Relaxed structures: P42/mnm MgSb2O6(001) on I4/mmm Ba2SnO4(001)

4 cells of MgSb2O6(001) on 5 of Ba2SnO4(001), with [010] along [2-10]; the film is strained by −0.4% and −0.4% in the plane and +0.4% along its normal. The learned potential PET-MAD placed the film on the substrate, for up to three pairs of terminations. DFT then relaxed up to 6 Å on each side of the interface, with the rest of the substrate held and the rest of the film rigid, and the same atoms of each slab alone.

The interface (30 Ba, 16 Mg, 156 O, 32 Sb and 15 Sn atoms), relaxed in r2SCAN+rVV10:
249
Lattice="4.1438 8.2876 0 -8.2876 4.1438 0 0 0 51.2" pbc="T T F"
O -0.004 0.004 6.759
O -4.148 4.147 6.759
O -0.004 4.147 6.759
O -4.148 8.291 6.759
O -0.004 8.291 6.759
Ba -2.071 2.072 6.856
Ba -6.215 6.216 6.856
Ba -2.071 6.216 6.856
Ba 2.072 6.216 6.856
Ba -2.071 10.36 6.856
Sn -0.004 0.001 8.798
O -4.146 2.074 8.801
O -0.002 2.074 8.801
O -6.219 4.144 8.8
Sn -4.148 4.145 8.798
O -2.075 4.144 8.8
Sn -0.004 4.145 8.798
O 2.069 4.144 8.8
O -4.146 6.217 8.801
O -0.002 6.217 8.801
Sn -4.148 8.289 8.798
O -2.075 8.288 8.8
Sn -0.004 8.289 8.798
O 2.069 8.288 8.8
O -4.146 10.361 8.801
Ba -2.076 2.071 10.743
Ba -6.22 6.215 10.743
Ba -2.076 6.215 10.743
Ba 2.068 6.215 10.743
Ba -2.076 10.359 10.743
O -0.001 0.005 10.867
O -4.145 4.149 10.867
O -0.001 4.149 10.867
O -4.145 8.292 10.867
O -0.001 8.292 10.867
O -2.072 2.072 13.363
O -6.216 6.216 13.363
O -2.072 6.216 13.363
O 2.072 6.216 13.363
O -2.072 10.359 13.363
Ba 0 0 13.488
Ba -4.144 4.144 13.488
Ba 0 4.144 13.488
Ba -4.144 8.288 13.488
Ba 0 8.288 13.488
O -4.144 2.072 15.434
Sn -2.072 2.072 15.434
O 0 2.072 15.434
O -6.216 4.144 15.434
O -2.072 4.144 15.434
O 2.072 4.144 15.434
Sn -6.216 6.216 15.434
O -4.144 6.216 15.434
Sn -2.072 6.216 15.434
O 0 6.216 15.434
Sn 2.072 6.216 15.434
O -2.072 8.288 15.434
O 2.072 8.288 15.434
O -4.144 10.359 15.434
Sn -2.072 10.359 15.434
Ba 0 0 17.381
Ba -4.144 4.144 17.381
Ba 0 4.144 17.381
Ba -4.144 8.288 17.381
Ba 0 8.288 17.381
O -2.072 2.072 17.505
O -6.216 6.216 17.505
O -2.072 6.216 17.505
O 2.072 6.216 17.505
O -2.072 10.359 17.505
O -0.03 4.308 19.933
O -0.106 0.053 20.022
O -4.035 4.017 20.018
O 0 8.19 19.981
O -4.133 8.339 20.04
Ba -6.217 6.229 20.141
Ba -2.132 6.235 20.139
Ba -2.087 2.057 20.166
Ba 2.138 6.212 20.165
Ba -2.061 10.352 20.186
O -6.205 4.149 21.894
Sn -0.041 4.224 21.933
O -4.18 6.226 21.881
Sn 0 8.225 21.994
O -4.107 10.359 22.041
O -0.023 2.178 22.067
Sn -4.119 4.147 22.072
O 1.965 4.18 22.143
Sn -4.11 8.301 22.116
Sn -4.138 12.416 22.068
O -2.029 4.165 22.152
O 2.011 8.217 22.171
O -1.995 8.287 22.193
O 0.046 10.267 22.213
O -0.04 6.215 22.424
O -8.197 4.245 24.029
O -4.265 4.305 24.039
Ba -6.232 6.252 23.958
O -4.242 8.159 24.065
Ba -1.983 1.836 24.232
Ba -1.931 10.683 24.34
Ba 2.353 6.12 24.542
Ba -2.337 6.184 24.484
O -0.787 3.938 25.234
O 0.431 8.191 25.192
O -3.844 10.61 26.087
O -6.372 7.145 26.446
O -5.385 3.905 26.836
O -1.268 1.78 26.899
O -2.44 5.272 26.945
O 0.899 6.111 26.931
O -3.144 7.635 26.91
Sb -1.426 3.686 27.041
O -1.058 9.505 27.031
Sb 0.138 7.865 27.065
Sb -5.843 5.623 27.342
Sb -3.196 9.434 27.351
Mg -4.78 2.701 28.528
Mg 1.427 4.947 28.5
Mg -2.738 6.496 28.497
Mg -0.873 0.764 28.582
O -2.846 3.246 28.627
O 1.376 8.373 28.556
O -4.851 9.421 28.591
O -0.4 4.058 28.677
O -7.157 5.356 28.743
O -0.931 7.358 28.692
O -4.704 6.153 28.791
O -2.578 10.453 28.872
Sb -1.764 3.687 30.187
O -5.251 3.932 30.249
O 1.009 6.011 30.213
O -6.503 7.669 30.241
O 3.722 7.65 30.213
Sb 0.278 7.858 30.189
O -0.326 9.732 30.227
O -1.127 1.827 30.265
O -2.39 5.551 30.25
Sb -5.936 5.784 30.317
O -3.206 8.049 30.253
Sb -3.877 9.928 30.261
Sb -0.768 0.578 31.744
Sb -4.876 2.669 31.731
O -2.992 3.277 31.698
O -0.538 4.125 31.683
Sb 1.325 4.747 31.73
O -7.173 5.346 31.748
Sb -2.798 6.819 31.73
O -0.916 7.413 31.695
O 1.501 8.276 31.693
O -5.091 9.518 31.74
O -2.627 10.368 31.727
O -4.676 6.19 31.751
O -1.141 1.784 33.294
O 1.733 3.553 33.294
Mg -1.776 3.704 33.293
O -5.284 3.856 33.294
O -2.411 5.625 33.294
Mg -5.92 5.776 33.293
O 0.931 5.927 33.294
O 3.805 7.697 33.294
Mg 0.296 7.848 33.293
O -3.213 7.999 33.294
O -0.339 9.769 33.294
Mg -3.848 9.92 33.293
Sb -0.74 0.597 34.847
Sb -4.883 2.669 34.847
Sb 1.332 4.741 34.847
Sb -2.812 6.813 34.847
O -3.005 3.296 34.885
O -0.548 4.115 34.885
O -7.149 5.367 34.885
O -4.691 6.187 34.885
O -0.933 7.439 34.885
O 1.524 8.259 34.885
O -5.077 9.511 34.885
O -2.62 10.331 34.885
O -1.151 1.826 36.346
O 1.74 3.511 36.346
O -5.294 3.898 36.346
O -2.403 5.583 36.346
O 0.921 5.97 36.346
O 3.812 7.655 36.346
O -3.222 8.042 36.346
O -0.331 9.727 36.346
Sb -1.776 3.705 36.384
Sb -5.92 5.777 36.384
Sb 0.296 7.849 36.384
Sb -3.848 9.921 36.384
Mg -0.74 0.597 37.938
Mg -4.884 2.669 37.938
O -2.963 3.304 37.937
O -0.589 4.106 37.937
Mg 1.332 4.741 37.938
O -7.107 5.376 37.937
O -4.733 6.178 37.937
Mg -2.812 6.813 37.938
O -0.891 7.448 37.937
O 1.483 8.25 37.937
O -5.035 9.52 37.937
O -2.661 10.322 37.937
O -1.147 1.829 39.504
O 1.741 3.506 39.504
Sb -1.776 3.703 39.508
O -5.291 3.901 39.504
O -2.403 5.578 39.504
Sb -5.92 5.775 39.508
O 0.925 5.973 39.504
O 3.812 7.65 39.504
Sb 0.296 7.847 39.508
O -3.219 8.045 39.504
O -0.331 9.722 39.504
Sb -3.848 9.919 39.508
Sb -0.74 0.595 40.976
Sb -4.884 2.667 40.976
O -3.005 3.293 41.013
O -0.548 4.116 41.012
Sb 1.332 4.739 40.976
O -7.149 5.365 41.013
O -4.692 6.188 41.012
Sb -2.812 6.811 40.976
O -0.933 7.437 41.013
O 1.524 8.26 41.012
O -5.077 9.509 41.013
O -2.62 10.332 41.012
O -1.147 1.819 42.513
O 1.738 3.515 42.513
O -5.291 3.891 42.513
O -2.406 5.587 42.513
O 0.925 5.963 42.513
O 3.809 7.659 42.513
O -3.219 8.035 42.513
O -0.334 9.731 42.513
Mg -1.779 3.703 42.812
Mg -5.923 5.775 42.812
Mg 0.293 7.847 42.812
Mg -3.851 9.919 42.812
Sb -0.742 0.596 43.991
Sb -4.886 2.668 43.991
Sb 1.33 4.74 43.991
Sb -2.814 6.812 43.991
O -3.171 3.238 44.431
O -0.384 4.166 44.429
O -7.315 5.31 44.431
O -4.528 6.238 44.429
O -1.099 7.382 44.431
O 1.688 8.31 44.429
O -5.243 9.454 44.431
O -2.456 10.382 44.429

The strained slab of P42/mnm MgSb2O6(001) alone (16 Mg, 96 O and 32 Sb atoms), relaxed in r2SCAN+rVV10:
144
Lattice="4.1438 8.2876 0 -8.2876 4.1438 0 0 0 30.72" pbc="T T F"
O -1.212 2.002 6.545
O -5.356 4.073 6.545
O -2.348 5.41 6.546
O 0.86 6.145 6.545
O -6.491 7.482 6.546
O -3.284 8.217 6.545
O -0.275 9.554 6.546
O -4.419 11.626 6.546
Sb -1.78 3.706 6.991
Sb -5.923 5.778 6.991
Sb 0.293 7.85 6.991
Sb -3.851 9.921 6.991
Mg -0.743 0.598 8.182
Mg -4.887 2.67 8.182
Mg 1.329 4.742 8.182
Mg -2.815 6.814 8.182
O -2.999 3.3 8.465
O -0.559 4.111 8.464
O -7.143 5.372 8.465
O -4.703 6.183 8.464
O -0.927 7.444 8.465
O 1.513 8.255 8.464
O -5.071 9.516 8.465
O -2.631 10.327 8.464
O -1.155 1.83 9.974
O 1.741 3.51 9.974
Sb -1.779 3.706 10.009
O -5.299 3.902 9.975
O -2.403 5.581 9.974
Sb -5.923 5.778 10.009
O 0.917 5.973 9.975
O 3.813 7.653 9.974
Sb 0.293 7.849 10.01
O -3.227 8.046 9.975
O -0.331 9.725 9.974
Sb -3.851 9.921 10.01
Sb -0.743 0.598 11.473
Sb -4.887 2.67 11.473
O -3.015 3.296 11.472
O -0.542 4.115 11.472
Sb 1.329 4.741 11.473
O -7.159 5.368 11.472
O -4.686 6.187 11.472
Sb -2.815 6.813 11.473
O -0.943 7.44 11.472
O 1.53 8.258 11.472
O -5.087 9.512 11.472
O -2.614 10.33 11.472
O -1.143 1.785 13.039
O 1.73 3.554 13.039
Mg -1.779 3.706 13.039
O -5.287 3.857 13.039
O -2.414 5.626 13.039
Mg -5.923 5.778 13.039
O 0.928 5.929 13.039
O 3.802 7.698 13.039
Mg 0.293 7.849 13.039
O -3.215 8.001 13.039
O -0.342 9.77 13.039
Mg -3.851 9.921 13.039
Sb -0.743 0.598 14.593
Sb -4.886 2.67 14.593
O -3.008 3.297 14.63
O -0.551 4.117 14.63
Sb 1.329 4.742 14.593
O -7.152 5.369 14.63
O -4.694 6.189 14.63
Sb -2.815 6.814 14.593
O -0.936 7.441 14.63
O 1.521 8.26 14.63
O -5.08 9.512 14.63
O -2.622 10.332 14.63
O -1.153 1.827 16.091
O 1.738 3.512 16.091
Sb -1.779 3.706 16.129
O -5.297 3.899 16.091
O -2.406 5.584 16.091
Sb -5.922 5.778 16.129
O 0.919 5.971 16.091
O 3.81 7.656 16.091
Sb 0.293 7.85 16.129
O -3.225 8.043 16.091
O -0.334 9.728 16.091
Sb -3.851 9.922 16.129
Mg -0.743 0.598 17.683
Mg -4.887 2.67 17.683
O -2.966 3.305 17.683
O -0.592 4.107 17.683
Mg 1.329 4.742 17.683
O -7.11 5.377 17.683
O -4.736 6.179 17.683
Mg -2.815 6.814 17.683
O -0.894 7.449 17.683
O 1.48 8.251 17.683
O -5.038 9.521 17.683
O -2.664 10.323 17.683
O -1.15 1.831 19.249
O 1.738 3.508 19.249
O -5.294 3.903 19.249
O -2.406 5.58 19.249
O 0.922 5.975 19.249
O 3.81 7.651 19.249
O -3.222 8.046 19.249
O -0.334 9.723 19.249
Sb -1.779 3.705 19.253
Sb -5.923 5.777 19.253
Sb 0.293 7.848 19.253
Sb -3.851 9.92 19.253
Sb -0.743 0.597 20.721
Sb -4.887 2.668 20.721
Sb 1.329 4.74 20.721
Sb -2.815 6.812 20.721
O -3.008 3.294 20.758
O -0.551 4.117 20.757
O -7.152 5.366 20.758
O -4.695 6.189 20.757
O -0.936 7.438 20.758
O 1.521 8.261 20.757
O -5.08 9.51 20.758
O -2.623 10.333 20.757
O -1.15 1.82 22.258
O 1.735 3.516 22.259
O -5.294 3.892 22.258
O -2.409 5.588 22.259
O 0.922 5.964 22.258
O 3.807 7.66 22.259
O -3.222 8.036 22.258
O -0.337 9.732 22.259
Mg -1.782 3.704 22.557
Mg -5.926 5.776 22.557
Mg 0.29 7.848 22.557
Mg -3.854 9.92 22.557
Sb -0.745 0.597 23.737
Sb -4.889 2.669 23.737
Sb 1.327 4.741 23.737
Sb -2.817 6.813 23.737
O -3.174 3.24 24.176
O -0.387 4.167 24.174
O -7.317 5.311 24.176
O -4.531 6.239 24.174
O -1.102 7.383 24.176
O 1.685 8.311 24.174
O -5.246 9.455 24.176
O -2.459 10.383 24.174
